Relaxed crystal structures

Sc3Mg2Pd3 (P4mm), relaxed in r2SCAN:
{"group": "P4mm", "cell": {"a": 3.348, "c": 13.313}, "sites": [["Mg", "1a", 0, 0, 0], ["Sc", "1b", 0.5, 0.5, 0.1529], ["Pd", "1a", 0, 0, 0.2678], ["Sc", "1b", 0.5, 0.5, 0.3915], ["Pd", "1a", 0, 0, 0.5057], ["Mg", "1b", 0.5, 0.5, 0.6204], ["Pd", "1a", 0, 0, 0.7383], ["Sc", "1b", 0.5, 0.5, 0.848]]}

Ru4Rh5 (I4/mmm), relaxed in r2SCAN:
{"group": "I4/mmm", "cell": {"a": 8.047, "c": 3.79}, "sites": [["Ru", "8i", 0.3399, 0, 0], ["Rh", "2a", 0, 0, 0], ["Rh", "8h", 0.3318, 0.3318, 0]]}

Ru4Rh5 (R-3m), relaxed in r2SCAN:
{"group": "R-3m", "cell": {"a": 2.695, "c": 58.489}, "sites": [["Rh", "3a", 0, 0, 0], ["Rh", "6c", 0, 0, 0.3706], ["Rh", "6c", 0, 0, 0.2579], ["Ru", "6c", 0, 0, 0.1124], ["Ru", "6c", 0, 0, 0.1849]]}

Ba2Cd6Ge3 (P-62m), relaxed in r2SCAN:
{"group": "P-62m", "cell": {"a": 8.437, "c": 4.594}, "sites": [["Ba", "2c", "1/3", "2/3", 0], ["Cd", "3f", 0.1943, 0, 0], ["Cd", "3g", 0.7051, 0, 0.5], ["Ge", "3g", 0.3683, 0, 0.5]]}

Zn3Sb2 (C2/m), relaxed in r2SCAN:
{"group": "C2/m", "cell": {"a": 16.515, "b": 4.432, "c": 7.625, "beta": 114.82}, "sites": [["Zn", "4i", 0.0409, 0, 0.3824], ["Zn", "4i", 0.2103, 0, 0.5488], ["Zn", "4i", 0.3646, 0, 0.0272], ["Sb", "4i", 0.1351, 0, 0.7993], ["Sb", "4i", 0.3866, 0, 0.7077]]}

Zn3Sb2 (P-4m2), relaxed in r2SCAN:
{"group": "P-4m2", "cell": {"a": 4.325, "c": 6.511}, "sites": [["Zn", "1a", 0, 0, 0], ["Zn", "1b", 0.5, 0.5, 0], ["Zn", "1c", 0.5, 0.5, 0.5], ["Sb", "2g", 0, 0.5, 0.257]]}
